Relaxed point defects in MgHg2Cd2Se5 (I-4m2)

Each is one defect in a periodic cell, named by the atoms that it adds and removes. Nearby atoms may have rearranged, and its site needn't be the most stable one. Unless it was free, the lattice is the bulk crystal's, which may come from another functional.

One Se vacancy (Cd10Hg10Mg5Se24, charge +2), relaxed in r2SCAN+rVV10:
49
Lattice="8.6145 4.3072 0 4.3072 -8.6145 0 2.1536 2.1536 -15.1669" pbc="T T T"
Se 6.453 -4.307 -13.808
Se 10.753 -4.319 -13.796
Se 6.497 -0.007 -13.769
Se 10.802 -0.003 -13.796
Se 10.735 4.311 -13.775
Cd 8.59 -4.3 -12.314
Cd 4.306 0.004 -12.336
Cd 8.672 -0.002 -12.279
Cd 12.949 -0.014 -12.286
Cd 8.57 4.295 -12.273
Se 4.207 -2.152 -10.754
Se 4.398 2.161 -10.756
Se 8.687 -2.176 -10.731
Se 12.847 -2.148 -10.722
Se 8.616 2.146 -10.72
Hg 6.433 -1.694 -9.585
Hg 2.181 1.689 -9.579
Hg 10.761 -2.155 -9.065
Hg 6.513 2.041 -9.133
Hg 10.708 2.27 -9.124
Se 10.711 -4.36 -7.631
Se 6.513 -0.079 -7.552
Se 10.836 0.052 -7.632
Se 2.11 0.079 -7.542
Hg 4.315 -0.014 -6.109
Hg 8.722 0.035 -6.039
Hg 8.514 4.249 -6.033
Hg 3.843 -4.301 -5.605
Hg 9.09 -4.336 -5.6
Se 8.614 2.143 -4.457
Se 4.311 -6.538 -4.44
Se 4.326 -2.075 -4.429
Se 8.622 -2.092 -4.443
Se 4.296 2.052 -4.428
Cd 6.452 -6.445 -2.874
Cd 6.481 -2.181 -2.879
Cd 10.773 -2.152 -2.853
Cd 2.141 -2.107 -2.898
Cd 6.473 2.096 -2.889
Se 6.473 -4.312 -1.376
Se 10.766 -4.339 -1.41
Se 2.153 0.014 -1.371
Se 6.48 -0.032 -1.372
Se 10.781 0.031 -1.402
Mg 4.309 -4.293 -0.009
Mg 8.633 -4.315 -0.001
Mg 4.317 -0.016 -0.004
Mg 8.637 0.006 0.001
Mg 8.603 4.295 -0.013

One Se vacancy (Cd10Hg10Mg5Se24, charge -2), relaxed in r2SCAN+rVV10:
49
Lattice="8.6145 4.3072 0 4.3072 -8.6145 0 2.1536 2.1536 -15.1669" pbc="T T T"
Mg 6.467 2.178 -15.155
Mg 10.756 2.096 -15.131
Se 6.456 -4.31 -13.761
Se 6.444 -0.012 -13.79
Se 10.755 4.308 -13.796
Se 10.809 -4.272 -13.718
Se 10.74 -0.057 -13.682
Cd 8.615 -4.259 -12.158
Cd 4.29 0.002 -12.197
Cd 8.539 -0.126 -12.119
Cd 12.93 -0.078 -12.126
Cd 8.672 4.406 -12.109
Se 4.337 -2.164 -10.705
Se 8.62 2.139 -10.735
Se 4.296 2.162 -10.693
Se 8.404 -2.212 -10.485
Se 13.177 -2.128 -10.475
Hg 10.797 -2.164 -9.275
Hg 10.773 2.087 -9.112
Hg 6.49 2.221 -9.101
Hg 6.148 -2.498 -8.591
Hg 6.881 -6.099 -8.515
Se 10.717 -4.247 -7.558
Se 10.836 -0.068 -7.568
Se 2.171 -0.038 -7.576
Se 6.455 0.038 -7.568
Hg 4.825 -3.93 -6.685
Hg 8.127 -4.621 -6.597
Hg 8.645 -0.076 -6.041
Hg 8.606 4.406 -6.033
Hg 4.311 -0.013 -5.923
Se 4.35 -6.191 -4.704
Se 8.556 -2.406 -4.7
Se 4.316 -2.25 -4.462
Se 4.294 2.216 -4.451
Se 8.619 2.156 -4.494
Cd 10.769 -2.164 -3.225
Cd 6.381 -6.456 -3.033
Cd 2.158 -2.189 -2.954
Cd 6.522 -2.172 -3.023
Cd 6.462 2.159 -2.961
Se 10.775 -4.235 -1.469
Se 10.716 -0.096 -1.453
Se 6.453 -4.317 -1.396
Se 2.156 0.014 -1.421
Se 6.471 -0.029 -1.408
Mg 4.268 -4.33 -0.038
Mg 8.625 -4.303 -0.021
Mg 12.915 -4.291 -0.029

One Se vacancy (Cd10Hg10Mg5Se24, charge +1, atomic moments summing to 0.6 μB), relaxed in r2SCAN+rVV10:
49
Lattice="8.6145 4.3072 0 4.3072 -8.6145 0 2.1536 2.1536 -15.1669" pbc="T T T"
Se 6.456 -4.31 -13.824
Se 10.76 -4.319 -13.81
Se 6.494 -0.008 -13.778
Se 10.8 -0.004 -13.813
Se 10.745 4.311 -13.782
Cd 8.596 -4.309 -12.325
Cd 4.311 0.002 -12.324
Cd 8.672 -0.003 -12.285
Cd 12.95 -0.006 -12.301
Cd 8.577 4.298 -12.278
Se 4.216 -2.161 -10.766
Se 8.7 -2.182 -10.766
Se 12.847 -2.141 -10.755
Se 8.62 2.146 -10.752
Se 4.403 2.165 -10.769
Hg 6.451 -1.705 -9.582
Hg 2.177 1.697 -9.575
Hg 10.768 -2.155 -9.057
Hg 6.532 2.042 -9.123
Hg 10.706 2.274 -9.118
Se 10.678 -4.365 -7.638
Se 6.523 -0.091 -7.551
Se 10.866 0.059 -7.642
Se 2.104 0.093 -7.538
Hg 4.321 -0.015 -6.112
Hg 8.741 0.037 -6.049
Hg 8.499 4.254 -6.047
Hg 3.842 -4.31 -5.583
Hg 9.087 -4.33 -5.577
Se 4.308 -6.553 -4.406
Se 4.33 -2.07 -4.41
Se 8.615 -2.075 -4.414
Se 4.283 2.044 -4.41
Se 8.61 2.146 -4.45
Cd 6.454 -6.453 -2.862
Cd 6.474 -2.172 -2.867
Cd 2.138 -2.107 -2.905
Cd 6.47 2.098 -2.898
Cd 10.767 -2.149 -2.848
Se 6.464 -4.311 -1.365
Se 10.76 -4.34 -1.401
Se 2.147 0.005 -1.356
Se 6.474 -0.021 -1.358
Se 10.773 0.035 -1.39
Mg 4.302 -4.293 -0.009
Mg 8.626 -4.317 -0.006
Mg 4.312 -0.018 -0.003
Mg 8.63 0.007 0.002
Mg 8.596 4.291 -0.014

One interstitial Se atom (Cd10Hg10Mg5Se26, charge -2), relaxed in r2SCAN+rVV10:
51
Lattice="8.6145 4.3072 0 4.3072 -8.6145 0 2.1536 2.1536 -15.1669" pbc="T T T"
Mg 2.167 2.149 -15.153
Mg 10.78 2.145 -15.163
Se 6.428 -0.036 -13.906
Se 10.899 -0.035 -13.864
Se 6.466 -4.344 -13.759
Se 10.811 -4.322 -13.783
Se 10.7 4.295 -13.82
Cd 8.66 -0.064 -12.516
Cd 4.288 -0.111 -12.371
Cd 8.66 -4.349 -12.248
Cd 12.953 -0.093 -12.165
Cd 8.613 4.327 -12.156
Se 8.507 -2.113 -10.921
Se 4.17 2.034 -10.883
Se 8.643 2.01 -10.944
Se 4.175 -2.181 -10.785
Se 12.834 -2.184 -10.613
Hg 6.385 1.554 -9.558
Hg 6.339 -2.301 -9.292
Hg 10.495 -2.029 -9.111
Hg 10.615 2.248 -9.084
Hg 6.412 -6.553 -9.045
Se 9.85 -4.425 -8.123
Se 7.894 3.664 -7.939
Se 6.697 -0.191 -7.655
Se 6.616 -4.317 -7.627
Se 10.908 0.037 -7.592
Se 2.433 0.002 -7.459
Hg 4.514 -4.191 -6.098
Hg 4.635 0.035 -6.032
Hg 8.792 0.296 -6.042
Hg 8.747 4.662 -5.767
Hg 8.754 -4.206 -5.74
Se 4.367 -2.116 -4.411
Se 8.631 -1.958 -4.421
Se 4.4 2.152 -4.37
Se 4.351 -6.223 -4.25
Se 8.702 2.284 -4.323
Cd 6.569 -6.475 -2.868
Cd 2.251 -2.165 -2.876
Cd 6.494 -2.189 -2.901
Cd 10.729 -2.145 -2.873
Cd 6.549 2.118 -2.863
Se 10.802 -4.311 -1.375
Se 6.506 -4.32 -1.329
Se 2.171 0.001 -1.338
Se 6.477 -0.04 -1.346
Se 10.785 0.002 -1.335
Mg 4.33 -4.386 -0.007
Mg 8.668 -4.351 -0.003
Mg 4.324 0.009 0.001

One interstitial Se atom (Cd10Hg10Mg5Se26, charge -1, atomic moments summing to 0.6 μB), relaxed in r2SCAN+rVV10:
51
Lattice="8.6145 4.3072 0 4.3072 -8.6145 0 2.1536 2.1536 -15.1669" pbc="T T T"
Mg 10.824 -2.193 -15.165
Mg 10.785 2.148 -15.161
Mg 6.509 -2.209 -15.149
Se 6.443 -0.016 -13.866
Se 6.485 -4.357 -13.777
Se 10.807 -4.33 -13.779
Se 10.881 -0.03 -13.845
Se 10.705 4.3 -13.811
Cd 8.663 -0.017 -12.459
Cd 4.28 -0.072 -12.36
Cd 8.659 -4.37 -12.251
Cd 12.967 -0.106 -12.205
Cd 8.607 4.334 -12.173
Se 8.497 -2.118 -10.922
Se 8.696 2.052 -10.87
Se 4.292 -2.188 -10.806
Se 4.195 2.042 -10.826
Se 12.85 -2.176 -10.617
Hg 6.436 1.578 -9.536
Hg 6.416 -2.357 -9.229
Hg 10.517 -1.986 -9.181
Hg 10.797 2.201 -9.16
Hg 6.415 -6.591 -9.053
Se 9.872 -4.374 -8.15
Se 7.888 3.726 -7.92
Se 6.532 -4.384 -7.571
Se 6.62 -0.187 -7.634
Se 10.856 0.038 -7.587
Se 2.331 -0.059 -7.485
Hg 4.422 -4.175 -6.058
Hg 4.515 0.037 -6.064
Hg 8.714 0.3 -6.069
Hg 8.71 -4.204 -5.791
Hg 8.611 4.652 -5.686
Se 8.662 -1.969 -4.454
Se 4.378 -2.097 -4.413
Se 4.396 2.154 -4.422
Se 8.711 2.252 -4.329
Se 4.359 -6.208 -4.235
Cd 6.596 -6.47 -2.859
Cd 2.262 -2.189 -2.872
Cd 6.532 -2.184 -2.923
Cd 10.726 -2.142 -2.852
Cd 6.535 2.102 -2.892
Se 10.797 -4.33 -1.395
Se 2.185 -0.009 -1.362
Se 6.487 -0.041 -1.364
Se 6.517 -4.307 -1.345
Se 10.804 0 -1.317
Mg 0.02 -0.014 -0.015
Mg 4.335 0.001 -0.008

One interstitial Mg atom (Cd10Hg10Mg6Se25, charge +2), relaxed in r2SCAN+rVV10:
51
Lattice="8.6145 4.3072 0 4.3072 -8.6145 0 2.1536 2.1536 -15.1669" pbc="T T T"
Se 10.73 -4.297 -13.851
Se 6.438 -4.324 -13.799
Se 6.452 0.016 -13.798
Se 10.743 0.005 -13.77
Se 10.763 4.303 -13.848
Cd 8.592 4.308 -12.415
Cd 8.604 -4.275 -12.321
Cd 4.28 -0.033 -12.327
Cd 8.585 0.028 -12.29
Cd 12.911 -0.032 -12.305
Se 4.309 -2.183 -10.79
Se 8.562 -2.127 -10.78
Se 4.295 2.152 -10.831
Se 12.893 -2.234 -10.659
Se 8.571 2.239 -10.658
Hg 6.61 -6.38 -9.162
Hg 6.426 -2.131 -9.229
Hg 10.894 2.036 -9.172
Hg 10.566 -2.051 -9.135
Hg 6.242 2.101 -9.109
Mg 8.596 4.311 -9.077
Se 6.479 -4.261 -7.645
Se 10.79 -4.292 -7.586
Se 2.121 -0.003 -7.623
Se 6.415 -0.032 -7.619
Se 10.747 0.005 -7.546
Hg 4.352 -4.334 -6.08
Hg 8.549 0.017 -6.047
Hg 8.42 -4.262 -5.879
Hg 4.455 -0.059 -5.872
Hg 8.647 4.308 -5.815
Se 4.303 -6.406 -4.457
Se 4.265 -2.223 -4.476
Se 8.608 -2.101 -4.466
Se 4.289 2.151 -4.494
Se 8.585 2.107 -4.449
Cd 6.456 -6.459 -2.92
Cd 2.125 -2.173 -2.917
Cd 6.43 -2.156 -2.944
Cd 10.762 -2.142 -2.929
Cd 6.426 2.167 -2.918
Se 6.441 -4.3 -1.418
Se 10.746 -4.292 -1.42
Se 2.14 -0.006 -1.434
Se 6.442 -0.005 -1.43
Se 10.761 -0.007 -1.397
Mg 12.911 -4.302 -0.058
Mg 4.29 -0.004 -0.055
Mg 4.298 -4.306 -0.017
Mg 8.592 -4.28 -0.045
Mg 8.595 -0.018 -0.048

One interstitial Hg atom (Cd10Hg11Mg5Se25, charge +2), loosely relaxed in r2SCAN+rVV10:
51
Lattice="8.6145 4.3072 0 4.3072 -8.6145 0 2.1536 2.1536 -15.1669" pbc="T T T"
Se 10.765 4.326 -13.989
Se 6.383 -4.252 -13.907
Se 10.828 -0.01 -13.89
Se 10.791 -4.302 -13.794
Se 6.437 0.053 -13.8
Cd 8.534 -4.265 -12.457
Cd 4.205 -0.017 -12.402
Cd 8.679 0.015 -12.437
Cd 8.715 4.377 -12.394
Cd 12.918 0.022 -12.309
Se 8.613 -2.132 -10.883
Se 3.985 2.186 -10.865
Se 8.901 2.18 -10.852
Se 4.159 -2.115 -10.789
Se 13.096 -2.139 -10.781
Hg 6.437 2.186 -10.681
Hg 6.415 -2.279 -9.514
Hg 10.832 -2.046 -9.539
Hg 10.93 2.096 -8.87
Hg 6.319 -6.36 -8.828
Hg 6.466 2.184 -7.695
Se 6.456 -4.107 -7.585
Se 10.734 -0.159 -7.632
Se 10.786 -3.966 -7.512
Se 6.438 -0.28 -7.53
Se 2.154 0.012 -7.536
Hg 4.251 -4.278 -6.061
Hg 8.652 -0.08 -5.961
Hg 8.561 -4.177 -5.947
Hg 4.259 -0.047 -5.883
Hg 8.67 4.408 -5.875
Se 8.612 2.147 -4.543
Se 4.32 2.208 -4.541
Se 4.354 -6.352 -4.442
Se 4.269 -2.206 -4.444
Se 8.623 -2.123 -4.35
Cd 6.469 2.157 -2.994
Cd 6.52 -6.395 -2.94
Cd 2.102 -2.123 -2.942
Cd 6.414 -2.149 -2.915
Cd 10.83 -2.129 -2.907
Se 10.779 -4.32 -1.476
Se 2.173 0.048 -1.467
Se 6.432 0.026 -1.457
Se 6.473 -4.282 -1.39
Se 10.768 0.041 -1.442
Mg 4.317 -8.554 -0.127
Mg 8.652 -4.327 -0.073
Mg 4.294 -4.233 -0.072
Mg 4.303 0.033 -0.066
Mg 8.6 -0.024 -0.123

One interstitial Cd atom (Cd11Hg10Mg5Se25, charge +2), relaxed in r2SCAN+rVV10:
51
Lattice="8.6145 4.3072 0 4.3072 -8.6145 0 2.1536 2.1536 -15.1669" pbc="T T T"
Se 6.469 -4.314 -13.792
Se 10.763 -4.3 -13.828
Se 6.458 0.01 -13.798
Se 10.76 0.003 -13.782
Se 10.776 4.301 -13.832
Cd 8.618 4.308 -12.378
Cd 8.634 -4.281 -12.311
Cd 4.293 -0.028 -12.316
Cd 8.6 -0.027 -12.315
Cd 12.926 0.032 -12.326
Se 4.333 -2.161 -10.764
Se 8.593 -2.146 -10.762
Se 4.308 2.151 -10.819
Se 12.928 -2.165 -10.695
Se 8.604 2.17 -10.69
Hg 6.463 -2.148 -9.213
Hg 6.641 -6.379 -9.131
Hg 10.613 -2.041 -9.134
Hg 10.922 2.043 -9.144
Hg 6.271 2.089 -9.119
Cd 8.614 4.311 -9.024
Se 6.459 -4.262 -7.616
Se 6.466 -0.035 -7.614
Se 10.707 -4.3 -7.533
Se 2.22 0.001 -7.542
Se 10.767 0.004 -7.531
Hg 4.341 -4.322 -6.029
Hg 8.583 0.006 -6.021
Hg 8.371 -4.259 -5.832
Hg 4.554 -0.056 -5.833
Hg 8.628 4.3 -5.805
Se 4.31 2.15 -4.463
Se 4.321 -6.417 -4.443
Se 4.286 -2.212 -4.438
Se 8.626 -2.1 -4.432
Se 8.601 2.104 -4.434
Cd 6.472 -6.47 -2.904
Cd 2.133 -2.162 -2.895
Cd 6.451 -2.156 -2.912
Cd 10.788 -2.146 -2.905
Cd 6.448 2.174 -2.896
Se 6.465 -4.309 -1.406
Se 10.772 -4.292 -1.399
Se 2.157 -0.004 -1.407
Se 6.456 0.001 -1.414
Se 10.777 -0.004 -1.387
Mg 4.319 -4.307 -0.017
Mg 8.616 -4.292 -0.033
Mg 0.008 0.007 -0.031
Mg 4.31 0 -0.035
Mg 8.609 -0.012 -0.041

Se in place of one Mg atom (Cd10Hg10Mg4Se26, charge +2), relaxed in r2SCAN+rVV10:
50
Lattice="8.6145 4.3072 0 4.3072 -8.6145 0 2.1536 2.1536 -15.1669" pbc="T T T"
Se 15.057 -2.141 -15.163
Mg 10.76 -2.125 -15.096
Mg 6.453 2.134 -15.104
Se 10.76 -4.305 -13.782
Se 6.45 -0.038 -13.781
Se 10.766 0.052 -13.784
Se 6.464 -4.313 -13.69
Se 10.736 4.332 -13.693
Cd 4.393 0.027 -12.155
Cd 8.609 0.004 -12.242
Cd 8.713 -4.333 -12.127
Cd 12.814 -0.013 -12.148
Cd 8.496 4.332 -12.122
Se 4.29 -2.147 -10.706
Se 8.575 -2.138 -10.72
Se 8.639 2.141 -10.712
Se 12.907 -2.141 -10.649
Se 4.296 2.148 -10.644
Hg 6.443 -6.453 -9.073
Hg 6.441 -2.145 -9.124
Hg 10.71 -2.149 -9.127
Hg 10.763 2.148 -9.102
Hg 6.499 2.153 -9.129
Se 6.433 -4.282 -7.572
Se 10.739 -4.307 -7.595
Se 2.17 -0.004 -7.572
Se 6.466 0.003 -7.585
Se 10.759 -0.005 -7.579
Hg 8.59 -4.329 -6.052
Hg 8.597 4.306 -6.097
Hg 4.283 -4.27 -6.019
Hg 8.609 -0.062 -6.035
Hg 4.327 0.016 -6.037
Se 4.311 -6.469 -4.505
Se 8.612 2.149 -4.523
Se 8.606 -2.193 -4.444
Se 4.312 -2.124 -4.446
Se 4.311 2.158 -4.44
Cd 6.436 -6.356 -3.006
Cd 2.127 -2.249 -3.026
Cd 10.788 -2.045 -3.024
Cd 6.499 2.029 -3.019
Cd 6.459 -2.16 -2.931
Se 10.803 -4.318 -1.453
Se 2.131 0 -1.465
Se 6.504 -4.307 -1.372
Se 6.406 -0.007 -1.377
Se 10.761 0.005 -1.374
Mg 4.326 -4.297 -0.056
Mg 8.58 0.008 -0.057

Se in place of one Mg atom (Cd10Hg10Mg4Se26, charge -2), loosely relaxed in r2SCAN+rVV10:
50
Lattice="8.6145 4.3072 0 4.3072 -8.6145 0 2.1536 2.1536 -15.1669" pbc="T T T"
Se 5.792 -4.974 -14.638
Se 6.402 -0.009 -13.924
Se 10.817 4.356 -13.94
Se 10.573 -0.028 -13.829
Se 6.609 4.275 -13.842
Se 6.836 -3.502 -12.904
Cd 12.838 -0.238 -12.47
Cd 4.25 -0.156 -12.394
Cd 8.82 4.183 -12.35
Cd 8.444 -0.106 -12.281
Cd 9.064 -4.469 -12.042
Se 4.248 -2.31 -10.805
Se 12.946 -2.263 -10.761
Se 4.416 1.939 -10.689
Se 8.604 2.079 -10.739
Se 8.812 -2.139 -10.591
Hg 6.468 -2.25 -9.363
Hg 6.509 -6.417 -9.26
Hg 10.806 2.187 -9.218
Hg 6.548 2.092 -9.067
Hg 10.945 -2.038 -9.02
Se 6.448 -4.32 -7.635
Se 10.792 -4.314 -7.599
Se 6.471 -0.135 -7.636
Se 2.135 0.022 -7.637
Se 10.787 0.093 -7.51
Hg 8.605 -4.345 -6.066
Hg 4.304 -0.032 -6.092
Hg 4.347 -4.352 -5.964
Hg 8.571 -0.043 -6.005
Hg 8.637 4.272 -6.012
Se 4.303 -2.154 -4.481
Se 8.585 -2.207 -4.485
Se 4.312 2.113 -4.518
Se 8.632 2.123 -4.478
Se 4.304 -6.503 -4.448
Cd 6.499 -6.596 -2.906
Cd 6.437 -2.209 -2.915
Cd 10.734 -2.207 -2.904
Cd 2.171 -2.035 -2.881
Cd 6.466 2.169 -2.941
Se 6.461 -0.023 -1.454
Se 10.695 0.026 -1.5
Se 6.358 -4.388 -1.433
Se 10.68 -4.34 -1.433
Se 2.042 0.001 -1.326
Mg 8.536 -4.326 -0.077
Mg 4.251 -0.007 -0.129
Mg 4.184 -4.537 -0.018
Mg 8.599 0.013 -0.001

Se in place of one Mg atom (Cd10Hg10Mg4Se26, charge +1, atomic moments summing to 0.6 μB), loosely relaxed in r2SCAN+rVV10:
50
Lattice="8.6145 4.3072 0 4.3072 -8.6145 0 2.1536 2.1536 -15.1669" pbc="T T T"
Mg 10.689 -2.154 -15.096
Mg 6.485 2.148 -15.15
Se 14.601 -2.011 -14.943
Se 10.799 -4.316 -13.768
Se 6.486 0.001 -13.766
Se 6.398 -4.158 -13.705
Se 10.773 -0.006 -13.75
Se 10.794 4.171 -13.722
Cd 8.692 -4.368 -12.206
Cd 4.36 -0.028 -12.216
Cd 8.62 -0.008 -12.205
Cd 8.634 4.255 -12.2
Cd 12.82 0.001 -12.105
Se 8.561 -2.192 -10.732
Se 12.916 -2.197 -10.697
Se 4.271 2.122 -10.703
Se 8.628 2.121 -10.664
Se 4.308 -2.141 -10.649
Hg 10.716 -2.162 -9.181
Hg 6.443 2.166 -9.169
Hg 6.431 -6.47 -9.113
Hg 6.46 -2.142 -9.077
Hg 10.765 2.171 -9.077
Se 6.457 -4.317 -7.579
Se 10.745 -4.306 -7.609
Se 6.453 0.031 -7.583
Se 10.776 -0.03 -7.599
Se 2.184 0.014 -7.548
Hg 8.616 0.011 -6.057
Hg 8.584 4.318 -6.089
Hg 4.297 -4.306 -6.03
Hg 8.607 -4.34 -6.042
Hg 4.336 0.024 -5.982
Se 4.375 -6.478 -4.492
Se 4.312 -2.155 -4.468
Se 8.607 -2.158 -4.507
Se 8.657 2.174 -4.499
Se 4.344 2.179 -4.413
Cd 10.8 -2.006 -3.1
Cd 6.473 -2.15 -2.964
Cd 6.547 2.064 -2.982
Cd 6.48 -6.505 -2.904
Cd 2.162 -2.121 -2.944
Se 10.653 -4.229 -1.485
Se 6.478 -4.307 -1.426
Se 2.189 -0.016 -1.371
Se 6.472 -0.013 -1.392
Se 10.773 0.01 -1.429
Mg 4.319 -4.21 -0.101
Mg 8.635 -0.062 -0.044

Se in place of one Mg atom (Cd10Hg10Mg4Se26, charge -1, atomic moments summing to 0.6 μB), loosely relaxed in r2SCAN+rVV10:
50
Lattice="8.6145 4.3072 0 4.3072 -8.6145 0 2.1536 2.1536 -15.1669" pbc="T T T"
Se 6.196 -5.176 -15.082
Mg 10.773 2.142 -15.122
Se 6.464 -0.04 -13.901
Se 10.796 4.341 -13.926
Se 10.82 -4.344 -13.791
Se 10.792 -0.063 -13.774
Se 6.533 -3.727 -13.138
Cd 4.266 -0.111 -12.422
Cd 8.772 4.187 -12.364
Cd 8.56 -0.088 -12.327
Cd 8.881 -4.396 -12.048
Cd 12.777 -0.045 -12.049
Se 8.601 2.073 -10.761
Se 12.932 -2.296 -10.727
Se 4.345 1.988 -10.725
Se 4.255 -2.111 -10.648
Se 8.687 -2.143 -10.647
Hg 6.485 -6.46 -9.197
Hg 6.463 -2.161 -9.181
Hg 6.488 2.107 -9.154
Hg 10.844 -2.117 -9.09
Hg 10.691 2.197 -9.136
Se 6.46 -4.327 -7.622
Se 10.778 -4.337 -7.614
Se 2.125 0.021 -7.576
Se 6.462 -0.033 -7.583
Se 10.805 0.032 -7.569
Hg 8.621 -4.365 -6.058
Hg 4.349 -4.332 -5.991
Hg 4.292 -0.052 -6.035
Hg 8.631 -0.033 -6.042
Hg 8.586 4.314 -5.996
Se 8.569 -2.192 -4.525
Se 4.314 2.113 -4.499
Se 8.63 2.125 -4.501
Se 4.304 -6.469 -4.441
Se 4.287 -2.176 -4.448
Cd 10.705 -2.192 -2.963
Cd 6.482 2.085 -2.968
Cd 6.493 -6.534 -2.916
Cd 6.454 -2.182 -2.931
Cd 2.123 -2.109 -2.89
Se 10.711 -4.36 -1.513
Se 10.701 -0.021 -1.462
Se 6.471 -4.343 -1.417
Se 2.114 -0.005 -1.376
Se 6.479 -0.041 -1.402
Mg 4.26 -4.466 -0.121
Mg 4.283 -0.017 -0.069
Mg 8.64 -4.35 -0.042

Mg in place of one Se atom (Cd10Hg10Mg6Se24, charge +2), loosely relaxed in r2SCAN+rVV10:
50
Lattice="8.6145 4.3072 0 4.3072 -8.6145 0 2.1536 2.1536 -15.1669" pbc="T T T"
Mg 10.756 2.192 -15.155
Mg 6.487 2.192 -15.13
Se 6.505 -4.277 -13.817
Se 6.532 0.003 -13.773
Se 10.747 -4.233 -13.744
Se 10.726 0.027 -13.748
Se 10.804 4.332 -13.706
Cd 12.941 0.192 -12.397
Cd 4.4 -0.013 -12.263
Cd 8.598 4.341 -12.283
Cd 8.599 -4.087 -12.208
Cd 8.629 -0.083 -12.128
Se 4.416 2.222 -10.793
Se 8.558 2.206 -10.728
Se 4.537 -2.148 -10.563
Se 12.92 -1.998 -10.635
Se 8.246 -2.138 -10.512
Hg 2.335 1.714 -9.413
Hg 10.757 2.343 -9.387
Hg 10.465 -2.245 -9.265
Mg 4.359 -4.241 -9.112
Hg 6.459 1.912 -9.088
Hg 6.788 -3.626 -7.906
Se 6.586 -0.395 -7.846
Se 10.702 -4.397 -7.686
Se 10.878 0.029 -7.681
Se 2.17 -0.008 -7.529
Hg 4.57 0.106 -6.293
Hg 8.499 4.391 -6.128
Hg 8.201 0.36 -6.026
Hg 8.985 -4.231 -5.681
Hg 3.923 -4.193 -5.622
Se 4.343 -6.466 -4.477
Se 4.377 -1.954 -4.482
Se 8.661 -1.953 -4.539
Se 4.329 2.095 -4.535
Se 8.688 2.294 -4.449
Cd 6.509 -6.452 -2.927
Cd 2.255 -2.11 -2.885
Cd 6.541 -2.137 -2.937
Cd 10.78 -2.117 -2.915
Cd 6.48 2.164 -2.937
Se 6.51 -4.287 -1.442
Se 10.792 -4.287 -1.422
Se 2.187 0.036 -1.376
Se 6.467 0.03 -1.408
Se 10.773 0.033 -1.392
Mg 4.35 -4.276 -0.046
Mg 8.649 -4.261 -0.016
Mg 0.021 0.007 -0.001

Mg in place of one Se atom (Cd10Hg10Mg6Se24, charge +4), loosely relaxed in r2SCAN+rVV10:
50
Lattice="8.6145 4.3072 0 4.3072 -8.6145 0 2.1536 2.1536 -15.1669" pbc="T T T"
Mg 6.575 2.099 -15.116
Se 10.842 0.012 -13.926
Se 6.584 -4.291 -13.794
Se 10.848 -4.301 -13.819
Se 6.632 -0.068 -13.713
Se 10.757 4.329 -13.727
Cd 12.979 -0.058 -12.475
Cd 4.378 0.116 -12.454
Cd 8.739 -4.31 -12.307
Cd 8.841 0.057 -12.275
Cd 8.598 4.33 -12.25
Se 4.452 2.141 -10.766
Se 4.153 -2.178 -10.716
Se 9.044 -2.129 -10.729
Se 8.709 2.192 -10.691
Se 12.741 -2.052 -10.609
Hg 6.612 -2.052 -10.399
Hg 2.198 1.717 -9.707
Mg 12.511 0.063 -9.255
Hg 6.582 1.986 -9.152
Hg 10.288 2.344 -8.642
Hg 10.28 -2.131 -8.263
Se 6.598 -0.335 -7.853
Se 10.301 -4.549 -7.508
Se 1.942 0.322 -7.479
Se 10.988 0.153 -7.275
Hg 4.367 0.038 -6.645
Hg 8.131 4.244 -6.104
Hg 8.122 0.319 -5.94
Hg 8.764 -4.389 -5.002
Hg 4.344 -4.299 -4.901
Se 8.748 -1.957 -4.472
Se 4.456 -1.86 -4.533
Se 4.386 1.795 -4.473
Se 4.381 -6.71 -4.364
Se 8.71 2.258 -4.431
Cd 2.346 -2.09 -2.932
Cd 6.595 -2.077 -2.896
Cd 6.529 2.101 -2.889
Cd 6.594 -6.633 -2.83
Cd 10.829 -2.13 -2.797
Se 6.52 -4.34 -1.542
Se 10.804 -4.341 -1.413
Se 10.881 0.078 -1.411
Se 2.226 -0.087 -1.264
Se 6.549 0.005 -1.342
Mg 4.434 -4.308 -0.056
Mg 8.627 -4.33 -0.095
Mg 0.012 -0.006 0
Mg 8.726 0.075 -0.038

Mg in place of one Se atom (Cd10Hg10Mg6Se24, charge -2), loosely relaxed in r2SCAN+rVV10:
50
Lattice="8.6145 4.3072 0 4.3072 -8.6145 0 2.1536 2.1536 -15.1669" pbc="T T T"
Mg 15.043 -2.132 -15.129
Mg 10.769 2.161 -15.149
Se 10.825 -4.29 -13.781
Se 6.482 -0.035 -13.81
Se 10.716 -0.041 -13.847
Se 10.715 4.316 -13.752
Se 6.464 -4.295 -13.736
Cd 4.312 -0.091 -12.27
Cd 12.838 -0.089 -12.29
Cd 8.676 -4.335 -12.204
Cd 8.616 0.053 -12.213
Cd 8.608 4.359 -12.122
Se 4.411 2.062 -10.822
Se 4.116 -2.251 -10.741
Se 8.647 -2.122 -10.748
Se 8.576 2.181 -10.663
Se 13.043 -2.084 -10.519
Hg 10.683 -2.245 -9.058
Hg 6.597 -2.783 -9.017
Hg 6.426 2.101 -9.016
Mg 4.425 -4.311 -8.935
Hg 10.618 2.265 -8.91
Hg 7.295 -5.589 -8.6
Se 6.449 -0.227 -7.709
Se 2.198 0.278 -7.707
Se 10.617 -4.355 -7.455
Se 10.913 -0.012 -7.498
Hg 5.302 -3.997 -6.158
Hg 8.648 4.49 -6.171
Hg 8.077 -4.56 -6.095
Hg 4.271 -0.074 -6.078
Hg 8.368 -0.005 -5.937
Se 4.296 -6.336 -4.54
Se 8.617 -2.258 -4.539
Se 8.65 2.225 -4.548
Se 4.248 -2.099 -4.363
Se 4.345 2.024 -4.359
Cd 6.394 -6.556 -3.002
Cd 10.791 -2.163 -3.035
Cd 6.476 -2.128 -2.982
Cd 6.537 2.156 -2.955
Cd 2.107 -2.155 -2.899
Se 6.447 -4.345 -1.46
Se 10.779 -4.291 -1.41
Se 6.489 0 -1.378
Se 10.747 -0.035 -1.387
Se 2.122 -0.008 -1.319
Mg 8.59 -4.341 -0.079
Mg 4.32 -4.34 -0.039
Mg 4.322 -0.002 -0.001
